Relaxed crystal structures

Ho6MnBi2 (P-62m), relaxed in r2SCAN:
{"group": "P-62m", "cell": {"a": 8.19, "c": 4.363}, "sites": [["Ho", "3f", 0.3988, 0, 0], ["Ho", "3g", 0.7634, 0, 0.5], ["Mn", "1a", 0, 0, 0], ["Bi", "2d", "1/3", "2/3", 0.5]]}

NaBaBi (P-62m), relaxed in r2SCAN:
{"group": "P-62m", "cell": {"a": 8.667, "c": 5.146}, "sites": [["Ba", "3f", 0.4178, 0, 0], ["Na", "3g", 0.7595, 0, 0.5], ["Bi", "1a", 0, 0, 0], ["Bi", "2d", "1/3", "2/3", 0.5]]}

NaMgBi (P-62m), relaxed in r2SCAN:
{"group": "P-62m", "cell": {"a": 7.746, "c": 4.777}, "sites": [["Na", "3f", 0.423, 0, 0], ["Mg", "3g", 0.737, 0, 0.5], ["Bi", "1a", 0, 0, 0], ["Bi", "2d", "1/3", "2/3", 0.5]]}

Na4Pt3Bi2 (P-62m), relaxed in r2SCAN:
{"group": "P-62m", "cell": {"a": 6.86, "c": 5.007}, "sites": [["Na", "3f", 0.4493, 0, 0], ["Pt", "3g", 0.7744, 0, 0.5], ["Na", "1a", 0, 0, 0], ["Bi", "2d", "1/3", "2/3", 0.5]]}

K3Pt3Si2Bi (P-62m), relaxed in PBEsol:
{"group": "P-62m", "cell": {"a": 6.422, "c": 5.435}, "sites": [["K", "3f", 0.4806, 0, 0], ["Pt", "3g", 0.7363, 0, 0.5], ["Bi", "1a", 0, 0, 0], ["Si", "2d", "1/3", "2/3", 0.5]]}

K4Pt3Bi2 (P-62m), relaxed in r2SCAN:
{"group": "P-62m", "cell": {"a": 7.036, "c": 5.624}, "sites": [["K", "3f", 0.4426, 0, 0], ["Pt", "3g", 0.776, 0, 0.5], ["K", "1a", 0, 0, 0], ["Bi", "2d", "1/3", "2/3", 0.5]]}

Pd6BiAs2 (P-62m), relaxed in r2SCAN:
{"group": "P-62m", "cell": {"a": 7.273, "c": 3.278}, "sites": [["Pd", "3f", 0.3755, 0, 0], ["Pd", "3g", 0.6853, 0, 0.5], ["Bi", "1a", 0, 0, 0], ["As", "2d", "1/3", "2/3", 0.5]]}

HoRhBi (P-62m), relaxed in r2SCAN:
{"group": "P-62m", "cell": {"a": 7.587, "c": 3.95}, "sites": [["Ho", "3f", 0.3982, 0, 0], ["Bi", "3g", 0.7326, 0, 0.5], ["Rh", "1a", 0, 0, 0], ["Rh", "2d", "1/3", "2/3", 0.5]]}

Ho6MgBi2 (P-62m), relaxed in r2SCAN:
{"group": "P-62m", "cell": {"a": 8.477, "c": 4.209}, "sites": [["Ho", "3f", 0.3951, 0, 0], ["Ho", "3g", 0.7334, 0, 0.5], ["Mg", "1a", 0, 0, 0], ["Bi", "2d", "1/3", "2/3", 0.5]]}

Ca3Ho3MnBi2 (P-62m), relaxed in r2SCAN:
{"group": "P-62m", "cell": {"a": 8.369, "c": 4.521}, "sites": [["Ca", "3f", 0.4059, 0, 0], ["Ho", "3g", 0.7562, 0, 0.5], ["Mn", "1a", 0, 0, 0], ["Bi", "2d", "1/3", "2/3", 0.5]]}
